Relaxed surfaces of Y3C4 (P4/mnc)

Miller indices refer to the conventional cell with roughly a = 8.1 Å, c = 16.0 Å. A slab's termination, or an adsorbate's site, needn't be the most stable one. Unless it was free, the lattice is the bulk crystal's, which may come from another functional.

A (100) slab with Y6 beyond the crystal's formula (C60Y51), relaxed in r2SCAN:
111
Lattice="8.118 0 0 0 16.0019 0 0 0 28.2569" pbc="T T F"
Y 7.233 2.641 7.867
Y 0.951 8.001 7.878
Y 7.233 13.361 7.867
C 4.852 2.611 8.509
Y 3.319 5.676 8.497
C 3.169 8.001 8.497
Y 3.319 10.326 8.497
C 4.852 13.391 8.509
Y 4.766 0 8.609
C 5.167 3.859 8.866
C 5.167 12.142 8.866
C 2.511 0 9.348
Y 2.363 2.324 9.283
C 5.574 5.056 9.308
C 5.574 10.945 9.308
Y 2.363 13.678 9.283
Y 5.725 8.001 9.44
C 8.091 2.509 9.944
C 8.091 13.493 9.944
C 8.106 7.323 10.012
C 8.106 8.679 10.012
Y 0.03 0 10.111
Y 8.099 5.055 10.135
Y 8.099 10.947 10.135
C 2.52 5.25 10.83
C 2.52 10.752 10.83
C 5.629 0 10.855
Y 5.751 2.351 10.919
Y 2.357 8.001 10.915
Y 5.751 13.65 10.919
C 2.836 4.016 11.264
C 2.836 11.986 11.264
C 3.229 2.781 11.616
C 4.949 8.001 11.61
C 3.229 13.221 11.616
Y 3.268 0 11.767
Y 4.869 5.643 11.815
Y 4.869 10.359 11.815
Y 0.809 2.337 12.44
Y 7.373 8.001 12.441
Y 0.809 13.665 12.44
C 0.827 0 12.507
C 7.33 5.181 12.565
C 7.33 10.821 12.565
C 6.899 3.961 12.926
C 6.899 12.041 12.926
C 6.562 2.727 13.329
Y 1.713 5.659 13.321
C 1.602 8.001 13.268
Y 1.713 10.343 13.321
C 6.562 13.275 13.329
Y 6.453 0 13.366
C 4.059 0.659 14.128
Y 4.059 2.965 14.128
C 4.059 5.49 14.128
Y 4.059 8.001 14.128
C 4.059 10.512 14.128
Y 4.059 13.037 14.128
C 4.059 15.342 14.128
Y 1.665 0 14.891
C 1.556 2.727 14.928
Y 6.405 5.659 14.936
Y 6.405 10.343 14.936
C 1.556 13.275 14.928
C 6.516 8.001 14.989
C 1.218 3.961 15.331
C 1.218 12.041 15.331
C 7.291 0 15.75
C 0.788 5.181 15.692
C 0.788 10.821 15.692
Y 7.309 2.337 15.817
Y 0.745 8.001 15.816
Y 7.309 13.665 15.817
Y 3.249 5.643 16.442
Y 3.249 10.359 16.442
Y 4.85 0 16.49
C 4.889 2.781 16.641
C 3.169 8.001 16.646
C 4.889 13.221 16.641
C 5.282 4.016 16.993
C 5.282 11.986 16.993
Y 2.367 2.351 17.338
Y 5.761 8.001 17.342
Y 2.367 13.65 17.338
C 2.489 0 17.402
C 5.598 5.25 17.427
C 5.598 10.752 17.427
Y 8.088 0 18.146
Y 0.019 5.055 18.121
Y 0.019 10.947 18.121
C 0.011 7.323 18.245
C 0.011 8.679 18.245
C 0.027 2.509 18.313
C 0.027 13.493 18.313
Y 2.393 8.001 18.817
C 5.607 0 18.909
C 2.544 5.056 18.949
C 2.544 10.945 18.949
Y 5.755 2.324 18.974
Y 5.755 13.678 18.974
C 2.951 3.859 19.391
C 2.951 12.142 19.391
Y 3.352 0 19.648
C 3.266 2.611 19.747
C 3.266 13.391 19.747
Y 4.799 5.676 19.76
C 4.949 8.001 19.76
Y 4.799 10.326 19.76
Y 0.885 2.641 20.39
Y 7.167 8.001 20.379
Y 0.885 13.361 20.39

A (100) slab with C2Y8 beyond the crystal's formula (C54Y47), relaxed in r2SCAN:
101
Lattice="8.118 0 0 0 16.0019 0 0 0 29.9837" pbc="T T F"
Y 2.663 7.881 7.837
C 4.835 7.9 8.559
Y 4.913 10.227 8.637
Y 4.903 5.491 8.766
C 7.252 5.364 9.471
Y 7.253 7.788 9.457
C 6.936 4.107 9.804
C 1.596 7.942 9.883
Y 1.687 10.34 10.079
Y 6.273 0.426 10.242
Y 1.604 5.494 10.169
C 6.454 2.978 10.288
C 4.019 10.532 10.76
C 4.041 0.684 10.902
C 3.991 5.447 10.93
C 4.084 15.359 10.853
Y 4.012 7.937 10.98
Y 3.978 13.037 11.041
Y 4.064 2.98 11.199
C 6.524 7.968 11.742
Y 6.376 10.312 11.743
Y 1.807 0.085 11.786
C 1.638 13.162 11.787
C 1.663 2.753 11.927
Y 6.371 5.578 11.852
C 1.225 11.942 12.133
C 7.305 0.066 12.297
C 1.284 3.976 12.276
C 0.761 10.699 12.389
C 0.792 5.21 12.553
Y 0.752 7.982 12.624
Y 7.39 13.707 12.555
Y 7.387 2.408 12.689
Y 3.208 5.657 13.339
Y 3.211 10.334 13.26
C 4.93 13.176 13.306
Y 4.85 0.043 13.35
C 3.171 8.002 13.376
C 4.901 2.657 13.514
C 5.303 11.943 13.7
C 5.246 3.928 13.804
C 2.456 0.011 14.101
C 5.609 10.706 14.114
Y 5.723 8.003 14.23
Y 2.334 13.65 14.171
Y 2.354 2.347 14.299
C 5.587 5.153 14.265
Y 8.116 10.969 14.922
C 8.1 13.518 14.886
Y 0 0 14.992
C 8.111 7.342 14.996
C 0.007 8.66 14.987
C 0.018 2.483 15.098
Y 0.002 5.033 15.062
C 2.531 10.849 15.719
Y 5.764 13.655 15.685
Y 5.784 2.352 15.813
Y 2.395 7.999 15.753
C 2.508 5.296 15.869
C 5.662 15.991 15.882
C 2.872 12.074 16.18
C 2.815 4.059 16.284
C 3.217 13.345 16.47
C 4.947 8 16.608
Y 4.91 10.345 16.645
Y 3.268 15.959 16.634
C 3.188 2.826 16.678
Y 4.907 5.668 16.724
Y 0.731 13.594 17.294
Y 0.728 2.294 17.429
Y 7.366 8.02 17.359
C 7.325 10.792 17.431
C 7.357 5.303 17.595
C 6.834 12.026 17.707
C 0.813 15.936 17.687
C 6.893 4.059 17.85
Y 1.747 10.424 18.131
C 6.454 13.249 18.057
C 6.48 2.84 18.197
Y 1.742 5.69 18.241
C 1.594 8.034 18.241
Y 6.311 15.917 18.198
Y 4.054 13.022 18.785
Y 4.14 2.964 18.943
Y 4.105 8.065 19.004
C 4.034 0.643 19.131
C 4.127 10.555 19.054
C 4.077 15.318 19.082
C 4.099 5.469 19.223
C 1.664 13.024 19.696
Y 1.845 15.576 19.742
Y 6.514 10.508 19.815
Y 6.431 5.662 19.905
C 6.522 8.06 20.1
C 1.182 11.895 20.18
Y 0.865 8.213 20.527
C 0.866 10.638 20.512
Y 3.215 10.511 21.218
Y 3.205 5.775 21.347
C 3.283 8.102 21.425
Y 5.455 8.121 22.147

A (100) slab with Y11 beyond the crystal's formula (C48Y47), relaxed in r2SCAN:
95
Lattice="8.118 0 0 0 16.0019 0 0 0 29.9837" pbc="T T F"
Y 1.382 0 7.849
C 7.316 0 8.588
Y 7.253 2.355 8.7
Y 7.253 13.647 8.7
Y 4.92 0 9.491
C 2.455 0 9.901
Y 2.359 2.419 10.123
Y 2.359 13.583 10.123
Y 5.914 8.001 10.261
C 0.033 2.554 10.83
C 0.033 13.448 10.83
C 0.014 7.334 10.895
C 0.014 8.668 10.895
Y 0.031 0 10.985
Y 0.055 5.046 11.121
Y 0.055 10.956 11.121
C 5.653 0 11.746
Y 5.794 2.359 11.797
Y 2.247 8.001 11.78
Y 5.794 13.643 11.797
C 2.41 5.204 11.85
C 2.41 10.798 11.85
C 2.806 3.98 12.196
C 2.806 12.022 12.196
C 4.875 8.001 12.31
C 3.285 2.739 12.451
C 3.285 13.263 12.451
Y 3.295 0 12.621
Y 4.784 5.653 12.638
Y 4.784 10.349 12.638
Y 0.845 2.34 13.31
Y 0.845 13.662 13.31
C 0.881 0 13.375
C 7.26 5.252 13.418
Y 7.332 8.001 13.353
C 7.26 10.75 13.418
C 6.896 4 13.755
C 6.896 12.002 13.755
C 1.604 8.001 14.104
Y 6.455 0 14.233
C 6.573 2.762 14.177
Y 1.711 5.656 14.23
Y 1.711 10.346 14.23
C 6.573 13.24 14.177
C 4.059 0.659 14.992
Y 4.059 2.967 14.992
C 4.059 5.513 14.992
Y 4.059 8.001 14.992
C 4.059 10.489 14.992
Y 4.059 13.035 14.992
C 4.059 15.343 14.992
Y 1.663 0 15.75
C 1.545 2.762 15.807
Y 6.407 5.656 15.754
Y 6.407 10.346 15.754
C 1.545 13.24 15.807
C 6.514 8.001 15.88
C 1.222 4 16.229
C 1.222 12.002 16.229
C 7.237 0 16.609
C 0.858 5.252 16.566
Y 0.786 8.001 16.631
C 0.858 10.75 16.566
Y 7.273 2.34 16.674
Y 7.273 13.662 16.674
Y 3.334 5.653 17.346
Y 3.334 10.349 17.346
Y 4.823 0 17.362
C 4.833 2.739 17.533
C 4.833 13.263 17.533
C 3.243 8.001 17.673
C 5.312 3.98 17.788
C 5.312 12.022 17.788
C 5.708 5.204 18.134
C 5.708 10.798 18.134
C 2.465 0 18.238
Y 2.324 2.359 18.187
Y 5.871 8.001 18.204
Y 2.324 13.643 18.187
Y 8.063 5.046 18.863
Y 8.063 10.956 18.863
Y 8.087 0 18.998
C 8.104 7.334 19.089
C 8.104 8.668 19.089
C 8.085 2.554 19.154
C 8.085 13.448 19.154
Y 2.204 8.001 19.723
Y 5.759 2.419 19.86
Y 5.759 13.583 19.86
C 5.663 0 20.082
Y 3.198 0 20.492
Y 0.865 2.355 21.284
Y 0.865 13.647 21.284
C 0.802 0 21.395
Y 6.736 0 22.135

A (100) slab with C2Y10 beyond the crystal's formula (C114Y94), relaxed in r2SCAN:
208
Lattice="16.0019 0 0 0 16.2359 0 0 0 29.9837" pbc="T T F"
Y 7.879 5.439 7.833
Y 7.916 13.6 7.833
C 7.923 11.434 8.544
Y 10.238 3.217 8.643
C 7.9 3.275 8.561
Y 5.549 11.319 8.741
Y 10.294 11.287 8.678
Y 5.489 3.213 8.763
C 10.371 8.929 9.313
Y 7.905 8.975 9.434
C 5.36 0.865 9.466
Y 7.79 0.869 9.458
C 5.357 8.989 9.459
C 11.618 9.25 9.685
C 4.103 1.182 9.796
C 4.098 9.312 9.784
C 7.922 6.5 9.883
C 7.954 14.661 9.884
Y 5.511 6.532 10.15
Y 10.325 6.536 10.053
Y 10.369 14.551 10.103
Y 0.427 1.842 10.241
Y 0.379 9.976 10.227
Y 5.519 14.626 10.163
C 2.972 1.664 10.277
C 2.956 9.785 10.257
C 12.646 9.779 10.306
C 10.545 4.047 10.77
C 15.354 4.039 10.84
C 15.379 12.166 10.843
C 10.489 12.296 10.824
C 0.676 4.078 10.899
C 5.439 4.121 10.924
C 0.692 12.215 10.915
C 5.451 12.253 10.906
Y 7.94 4.115 10.977
Y 13.018 4.157 11.044
Y 13.036 12.117 11.029
Y 7.962 12.219 10.977
Y 2.98 4.059 11.191
Y 2.998 12.163 11.183
C 7.967 1.591 11.743
Y 5.582 1.747 11.846
Y 10.31 1.75 11.759
Y 0.091 6.314 11.787
C 13.132 6.461 11.811
C 7.957 9.711 11.767
Y 5.605 9.848 11.823
Y 10.354 9.837 11.756
Y 0.072 14.439 11.794
C 13.197 14.6 11.796
C 2.749 6.455 11.908
C 2.754 14.578 11.916
C 11.982 15.011 12.138
C 11.917 6.874 12.168
C 0.066 0.823 12.298
C 3.973 6.832 12.257
C 0.074 8.951 12.277
C 3.978 14.955 12.264
C 10.668 7.311 12.431
C 10.739 15.488 12.401
C 5.205 7.325 12.536
Y 13.699 8.878 12.462
C 5.214 15.443 12.543
Y 13.701 0.719 12.571
Y 7.978 7.368 12.632
Y 7.983 15.483 12.624
Y 2.41 0.728 12.687
Y 2.413 8.852 12.666
Y 10.344 13.028 13.246
C 13.172 3.18 13.298
Y 5.65 4.913 13.331
Y 10.329 4.905 13.262
Y 5.664 13.024 13.321
Y 0.035 3.27 13.357
C 7.993 4.937 13.377
C 13.312 11.338 13.354
Y 0.027 11.388 13.367
C 8.004 13.066 13.379
C 2.674 3.221 13.497
C 2.709 11.352 13.503
C 11.944 2.816 13.71
C 12.056 10.977 13.681
C 3.936 2.863 13.805
C 3.967 10.982 13.81
C 10.713 2.509 14.137
C 0.007 5.664 14.099
C 10.838 10.643 14.142
C 0.016 13.778 14.111
Y 7.995 2.398 14.238
Y 13.649 5.803 14.177
Y 7.99 10.509 14.223
C 5.196 10.645 14.244
Y 13.656 13.887 14.167
C 5.161 2.522 14.254
Y 2.364 5.787 14.303
Y 2.356 13.882 14.289
Y 10.969 0.001 14.928
C 13.521 0.018 14.897
Y 10.976 8.121 14.935
C 13.517 8.116 14.92
Y 0 0 14.992
C 7.341 0.006 14.999
Y 0 8.118 14.992
Y 5.026 8.115 15.049
C 7.34 8.113 15.001
C 8.662 8.123 14.983
C 8.661 16.23 14.985
Y 5.033 -0.001 15.056
C 2.485 8.12 15.064
C 2.481 16.218 15.087
Y 13.646 2.353 15.695
C 10.806 5.591 15.739
Y 13.638 10.449 15.681
C 10.841 13.714 15.729
Y 8.007 13.838 15.746
Y 2.346 2.349 15.817
C 5.164 5.593 15.842
Y 8.012 5.727 15.76
Y 2.353 10.433 15.807
C 5.289 13.727 15.847
C 15.986 2.458 15.873
C 15.995 10.571 15.885
C 12.035 5.254 16.174
C 12.066 13.373 16.179
C 3.946 5.259 16.303
C 4.058 13.42 16.274
C 13.293 4.884 16.48
C 13.328 13.015 16.486
C 7.998 3.17 16.605
Y 15.975 4.848 16.617
C 2.69 4.898 16.63
C 8.009 11.299 16.606
Y 15.967 12.966 16.627
Y 5.658 3.208 16.738
Y 10.338 3.212 16.663
Y 5.673 11.331 16.722
Y 10.352 11.323 16.653
C 2.83 13.056 16.686
Y 13.589 7.384 17.318
Y 13.592 15.508 17.296
Y 8.019 0.753 17.359
C 10.788 0.792 17.441
Y 8.024 8.868 17.352
C 10.797 8.911 17.447
Y 2.301 15.517 17.413
Y 2.303 7.358 17.522
C 5.263 0.748 17.582
C 5.334 8.925 17.553
C 12.023 1.281 17.72
C 15.928 7.285 17.707
C 12.029 9.404 17.727
C 15.936 15.413 17.685
C 4.02 1.225 17.846
C 4.085 9.362 17.816
C 13.248 1.658 18.068
C 13.253 9.78 18.076
Y 10.42 14.488 18.138
C 2.804 1.636 18.188
Y 15.93 1.797 18.19
Y 5.648 6.399 18.228
Y 10.397 6.388 18.161
C 8.044 6.524 18.217
C 2.869 9.775 18.173
Y 15.911 9.922 18.197
Y 5.692 14.486 18.225
C 8.035 14.645 18.24
Y 13.004 4.073 18.801
Y 13.022 12.177 18.793
Y 2.984 12.079 18.94
Y 8.04 4.017 19.007
Y 2.966 4.119 18.955
Y 8.062 12.121 19.007
C 10.551 3.983 19.078
C 15.309 4.021 19.069
C 0.623 4.07 19.141
C 10.563 12.115 19.06
C 0.648 12.197 19.144
C 15.326 12.158 19.085
C 5.513 3.94 19.16
C 5.457 12.189 19.214
C 3.356 6.457 19.678
C 13.046 6.451 19.726
Y 15.575 14.394 19.742
C 13.029 14.572 19.707
Y 10.483 1.609 19.821
Y 15.623 6.26 19.757
Y 10.491 9.704 19.834
Y 5.632 1.685 19.881
Y 5.677 9.7 19.931
C 8.048 1.575 20.1
C 8.079 9.736 20.101
C 11.903 6.924 20.199
C 11.899 15.054 20.187
C 4.384 6.986 20.299
C 10.645 7.246 20.525
Y 8.097 7.261 20.55
Y 8.212 15.367 20.526
C 10.642 15.371 20.518
C 5.631 7.307 20.671
Y 10.453 4.917 21.243
Y 10.513 13.023 21.221
Y 5.708 4.949 21.305
Y 5.764 13.019 21.34
C 8.079 4.802 21.44
C 8.102 12.961 21.423
Y 8.086 2.636 22.151
Y 8.122 10.797 22.15

A (100) slab with C2Y12 beyond the crystal's formula (C114Y96), relaxed in r2SCAN:
210
Lattice="16.0019 0 0 0 16.2359 0 0 0 29.9837" pbc="T T F"
Y 8.001 5.407 7.815
Y 7.908 13.536 7.834
C 7.942 3.257 8.559
C 7.932 11.356 8.561
Y 10.285 3.184 8.665
Y 5.573 11.248 8.747
Y 10.337 11.294 8.704
Y 5.502 3.232 8.774
Y 2.728 7.513 9.335
Y 7.797 0.852 9.447
C 10.449 8.945 9.368
Y 8.035 8.951 9.449
C 5.371 0.863 9.451
C 4.888 8.85 9.557
C 11.699 9.27 9.733
C 4.115 1.19 9.776
C 8.032 6.487 9.846
C 3.776 9.553 9.923
C 7.943 14.625 9.869
Y 10.423 6.506 10.072
C 2.454 9.757 10.136
Y 10.357 14.54 10.115
Y 5.505 14.6 10.127
C 2.984 1.681 10.247
Y 0.422 1.872 10.229
Y 5.669 6.428 10.197
C 12.746 9.786 10.333
Y 0.038 9.912 10.253
C 10.57 4.039 10.793
C 15.361 4.038 10.841
C 0.686 4.135 10.849
C 0.609 12.245 10.864
C 5.444 12.205 10.873
C 15.312 12.2 10.873
C 10.486 12.281 10.85
C 5.502 4.086 10.953
Y 8.004 4.073 10.984
Y 7.957 12.204 10.978
Y 3.007 4.084 11.108
Y 13.042 4.118 11.074
Y 2.926 12.093 11.071
Y 12.987 12.135 11.122
C 2.899 6.621 11.642
C 7.993 1.571 11.739
Y 15.924 6.352 11.724
Y 5.599 1.739 11.837
Y 10.336 1.717 11.775
C 13.212 6.449 11.83
C 7.979 9.68 11.751
Y 5.641 9.806 11.815
Y 10.371 9.841 11.789
Y 0.021 14.474 11.818
C 13.231 14.606 11.839
C 2.752 14.534 11.868
C 11.99 6.839 12.189
C 4.088 6.953 12.192
C 3.966 14.934 12.226
C 12.001 14.996 12.157
C 0.068 0.816 12.279
C 15.959 9 12.406
C 10.753 15.47 12.416
C 10.749 7.302 12.464
C 5.193 15.432 12.515
Y 2.417 0.723 12.649
Y 13.698 0.726 12.597
C 5.331 7.292 12.555
Y 2.295 8.914 12.644
Y 13.618 8.887 12.602
Y 7.971 15.474 12.626
Y 8.03 7.352 12.653
C 13.19 3.19 13.35
Y 0.037 3.291 13.322
Y 5.695 4.88 13.338
Y 10.365 4.893 13.285
Y 5.627 13.005 13.289
Y 10.315 13.033 13.275
C 2.682 3.251 13.433
C 8.033 4.924 13.388
C 2.702 11.344 13.432
Y 15.962 11.389 13.393
C 7.973 13.057 13.374
C 13.291 11.347 13.467
C 11.96 2.812 13.742
C 3.932 2.878 13.761
C 3.954 10.962 13.755
C 12.028 10.983 13.763
C 0.008 5.669 14.057
C -0.001 13.79 14.119
Y 8.039 2.384 14.243
C 5.138 2.517 14.245
C 10.724 2.503 14.155
Y 2.36 5.807 14.181
Y 13.656 5.786 14.219
Y 7.984 10.515 14.222
C 5.18 10.628 14.198
C 10.79 10.643 14.168
Y 13.636 13.892 14.223
Y 2.338 13.874 14.254
Y 10.972 0.004 14.95
C 13.52 0.024 14.938
Y 0 0 14.992
C 7.34 0.015 14.994
Y 0 8.118 14.992
C 2.497 8.123 14.984
Y 5.026 8.117 15.004
C 7.341 8.114 14.999
C 8.661 8.122 14.984
Y 10.976 8.119 14.98
C 13.505 8.113 15
C 2.482 16.212 15.046
Y 5.03 16.232 15.034
C 8.662 16.221 14.989
Y 13.664 2.362 15.73
C 10.864 13.719 15.739
Y 7.963 13.852 15.741
Y 2.366 2.344 15.761
C 5.212 5.593 15.816
C 10.822 5.608 15.785
Y 8.018 5.721 15.762
Y 13.642 10.429 15.803
Y 2.346 10.45 15.764
C 5.278 13.733 15.828
C 0.001 2.445 15.865
C 15.994 10.567 15.927
C 3.974 5.253 16.221
C 12.048 5.274 16.229
C 4.042 13.424 16.242
C 12.07 13.358 16.223
C 2.711 4.889 16.517
C 8.029 3.179 16.609
Y 0.039 4.847 16.59
C 13.3 4.892 16.551
C 7.969 11.312 16.596
Y 10.307 11.356 16.646
C 2.811 13.046 16.634
C 13.32 12.985 16.551
Y 5.686 3.203 16.709
Y 10.375 3.231 16.694
Y 5.637 11.343 16.698
Y 15.965 12.945 16.662
Y 13.707 7.322 17.34
Y 7.972 8.884 17.331
Y 13.584 15.513 17.334
Y 8.031 0.762 17.358
Y 2.384 7.349 17.382
C 10.671 8.944 17.429
Y 2.304 15.51 17.387
C 10.809 0.804 17.469
C 5.252 8.934 17.52
C 5.248 0.765 17.568
C 0.043 7.236 17.577
C 15.934 15.42 17.704
C 4.001 1.24 17.827
C 12.036 1.302 17.758
C 11.914 9.283 17.792
C 4.012 9.396 17.794
C 2.771 1.63 18.145
C 13.25 1.702 18.115
Y 10.403 14.497 18.147
Y 15.981 1.762 18.165
Y 5.631 6.395 18.195
Y 10.361 6.43 18.168
C 8.023 6.556 18.233
C 2.79 9.787 18.154
Y 5.666 14.519 18.209
C 8.009 14.665 18.245
C 13.103 9.615 18.342
Y 0.078 9.884 18.26
Y 3.015 4.101 18.862
Y 13.076 4.143 18.913
Y 2.96 12.118 18.909
Y 12.995 12.152 18.876
Y 8.045 4.032 19.006
Y 7.998 12.163 19
C 10.5 12.15 19.031
C 0.69 4.036 19.111
C 5.516 3.955 19.134
C 10.557 4.031 19.111
C 15.393 3.99 19.119
C 15.316 12.101 19.134
C 0.641 12.198 19.143
C 5.432 12.197 19.191
Y 15.964 6.324 19.731
C 3.256 6.45 19.651
C 13.018 14.555 19.736
C 13.548 6.478 19.848
Y 10.332 9.808 19.787
Y 15.58 14.364 19.755
Y 10.497 1.636 19.857
Y 5.645 1.696 19.869
Y 5.578 9.73 19.912
C 8.059 1.611 20.115
C 12.226 6.683 20.061
C 7.969 9.749 20.137
C 11.887 15.046 20.207
C 4.303 6.966 20.251
C 11.114 7.386 20.427
Y 7.967 7.285 20.535
Y 8.205 15.384 20.537
C 10.63 15.372 20.532
C 5.553 7.291 20.616
Y 13.274 8.723 20.649
Y 10.429 4.988 21.236
Y 10.5 13.004 21.21
Y 5.665 4.941 21.28
Y 5.717 13.052 21.319
C 8.07 4.88 21.423
C 8.06 12.979 21.425
Y 8.094 2.7 22.15
Y 8 10.829 22.168

A (100) slab with Y6 beyond the crystal's formula (C64Y54), relaxed in r2SCAN:
118
Lattice="8.118 0 0 0 16.0019 0 0 0 29.0969" pbc="T T F"
Y 6.342 0 7.791
Y 1.789 5.095 7.81
Y 1.789 10.907 7.81
C 4.087 0.665 8.407
C 4.087 15.337 8.407
C 3.893 5.479 8.528
C 3.893 10.523 8.528
Y 3.974 8.001 8.583
Y 4.133 2.977 8.667
Y 4.133 13.025 8.667
Y 6.305 5.728 9.19
Y 6.305 10.274 9.19
Y 1.854 0 9.304
C 1.772 3.053 9.419
C 6.265 8.001 9.432
C 1.772 12.949 9.419
C 7.372 0 9.817
C 1.19 4.155 9.966
C 0.678 5.415 9.974
C 0.678 10.587 9.974
C 1.19 11.847 9.966
Y 7.419 2.358 10.185
Y 0.651 8.001 10.191
Y 7.419 13.644 10.185
Y 3.212 5.656 10.841
Y 3.212 10.346 10.841
Y 4.879 0 10.921
C 3.086 8.001 10.887
C 4.951 2.721 10.974
C 4.951 13.281 10.974
C 5.303 3.989 11.275
C 5.303 12.013 11.275
C 2.487 0 11.581
C 5.607 5.238 11.655
C 5.607 10.764 11.655
Y 2.37 2.37 11.756
Y 5.675 8.001 11.783
Y 2.37 13.632 11.756
Y 0.038 0 12.541
C 8.115 2.486 12.522
Y 0.002 5.029 12.459
Y 0.002 10.973 12.459
C 8.115 13.516 12.522
C 8.083 7.345 12.551
C 8.083 8.657 12.551
C 5.655 0 13.338
Y 5.794 2.348 13.336
C 2.489 5.203 13.313
Y 2.378 8.001 13.291
C 2.489 10.799 13.313
Y 5.794 13.654 13.336
C 2.851 3.991 13.758
C 2.851 12.011 13.758
C 3.265 2.77 14.121
C 4.903 8.001 14.137
C 3.265 13.232 14.121
Y 3.296 0 14.17
Y 4.867 5.648 14.229
Y 4.867 10.354 14.229
Y 0.808 2.353 14.868
Y 7.355 8.001 14.927
Y 0.808 13.649 14.868
C 0.844 0 14.959
C 7.324 5.231 14.976
C 7.324 10.771 14.976
C 6.91 4.01 15.339
C 6.91 11.992 15.339
Y 6.437 0 15.805
C 6.548 2.798 15.784
Y 1.735 5.653 15.761
C 1.596 8.001 15.759
Y 1.735 10.349 15.761
C 6.548 13.204 15.784
C 4.024 0.656 16.545
C 4.024 15.346 16.545
Y 4.061 2.972 16.638
C 4.056 5.515 16.575
Y 4.097 8.001 16.556
C 4.056 10.487 16.575
Y 4.061 13.03 16.638
Y 1.616 0 17.314
Y 6.429 5.631 17.341
Y 6.429 10.371 17.341
C 1.548 2.763 17.442
C 1.548 13.239 17.442
C 6.546 8.001 17.516
C 1.244 4.012 17.822
C 1.244 11.99 17.822
C 0.892 5.28 18.123
C 0.892 10.722 18.123
C 7.145 0 18.21
Y 0.82 8.001 18.176
Y 7.271 2.345 18.256
Y 7.271 13.657 18.256
Y 4.71 0 18.906
Y 3.361 5.643 18.912
Y 3.361 10.359 18.912
C 4.737 2.586 19.122
C 5.249 3.846 19.131
C 5.249 12.156 19.131
C 4.737 13.416 19.122
C 3.313 8.001 19.28
C 2.206 0 19.665
C 5.831 4.948 19.678
C 5.831 11.054 19.678
Y 5.913 8.001 19.793
Y 2.246 2.273 19.907
Y 2.246 13.729 19.907
Y 0.074 5.024 20.43
Y 0.074 10.978 20.43
Y 8.033 0 20.514
C 7.952 2.522 20.569
C 7.952 13.48 20.569
C 0.028 7.336 20.689
C 0.028 8.666 20.689
Y 5.848 2.906 21.287
Y 2.283 8.001 21.306
Y 5.848 13.096 21.287

A (100) slab with Y2 beyond the crystal's formula (C60Y47), relaxed in r2SCAN:
107
Lattice="8.118 0 0 0 16.0019 0 0 0 29.9837" pbc="T T F"
Y 2.659 8.001 7.828
C 4.818 8.001 8.543
Y 4.94 5.621 8.708
Y 4.94 10.38 8.708
C 7.274 5.474 9.395
Y 7.264 8.001 9.438
C 7.274 10.528 9.395
C 6.957 4.214 9.732
C 6.957 11.788 9.732
C 1.601 8.001 9.88
Y 1.594 5.588 10.113
Y 1.594 10.414 10.113
Y 6.239 0 10.24
C 6.464 3.117 10.274
C 6.464 12.885 10.274
C 4.029 0.66 10.891
C 3.985 5.47 10.86
C 3.985 10.532 10.86
C 4.029 15.342 10.891
Y 4.01 8.001 10.972
Y 4.098 2.986 11.104
Y 4.098 13.016 11.104
Y 1.801 0 11.792
Y 6.394 5.62 11.782
C 6.528 8.001 11.771
Y 6.394 10.382 11.782
C 1.66 2.792 11.857
C 1.66 13.209 11.857
C 1.264 4.009 12.208
C 1.264 11.993 12.208
C 7.258 0 12.289
C 0.798 5.252 12.485
C 0.798 10.75 12.485
Y 7.375 2.359 12.559
Y 0.752 8.001 12.629
Y 7.375 13.643 12.559
Y 3.21 5.657 13.276
Y 3.21 10.345 13.276
Y 4.843 0 13.384
C 4.888 2.712 13.424
C 3.183 8.001 13.38
C 4.888 13.29 13.424
C 5.261 3.962 13.752
C 5.261 12.04 13.752
C 2.452 0 14.108
Y 2.326 2.364 14.232
C 5.599 5.183 14.197
Y 5.724 8.001 14.228
C 5.599 10.819 14.197
Y 2.326 13.638 14.232
Y 0 0 14.992
C 0 2.485 14.992
Y 0 5.022 14.992
C 0 7.341 14.992
C 0 8.661 14.992
Y 0 10.98 14.992
C 0 13.517 14.992
Y 5.792 2.364 15.752
C 2.519 5.183 15.787
Y 2.394 8.001 15.756
C 2.519 10.819 15.787
Y 5.792 13.638 15.752
C 5.665 0 15.875
C 2.856 3.962 16.232
C 2.856 12.04 16.232
Y 3.275 0 16.6
C 3.23 2.712 16.56
C 4.935 8.001 16.604
C 3.23 13.29 16.56
Y 4.908 5.657 16.707
Y 4.908 10.345 16.707
Y 0.743 2.359 17.424
Y 7.366 8.001 17.355
Y 0.743 13.643 17.424
C 7.32 5.252 17.499
C 7.32 10.75 17.499
C 0.86 0 17.695
C 6.854 4.009 17.776
C 6.854 11.993 17.776
C 6.458 2.792 18.126
C 6.458 13.209 18.126
Y 6.317 0 18.192
Y 1.724 5.62 18.201
C 1.59 8.001 18.213
Y 1.724 10.382 18.201
Y 4.02 2.986 18.879
Y 4.02 13.016 18.879
Y 4.108 8.001 19.012
C 4.089 0.66 19.093
C 4.133 5.47 19.124
C 4.133 10.532 19.124
C 4.089 15.342 19.093
Y 1.879 0 19.744
C 1.654 3.117 19.71
C 1.654 12.885 19.71
Y 6.524 5.588 19.871
Y 6.524 10.414 19.871
C 6.517 8.001 20.104
C 1.161 4.214 20.251
C 1.161 11.788 20.251
Y 0.854 8.001 20.546
C 0.844 5.474 20.589
C 0.844 10.528 20.589
Y 3.178 5.621 21.276
Y 3.178 10.38 21.276
C 3.3 8.001 21.441
Y 5.459 8.001 22.156
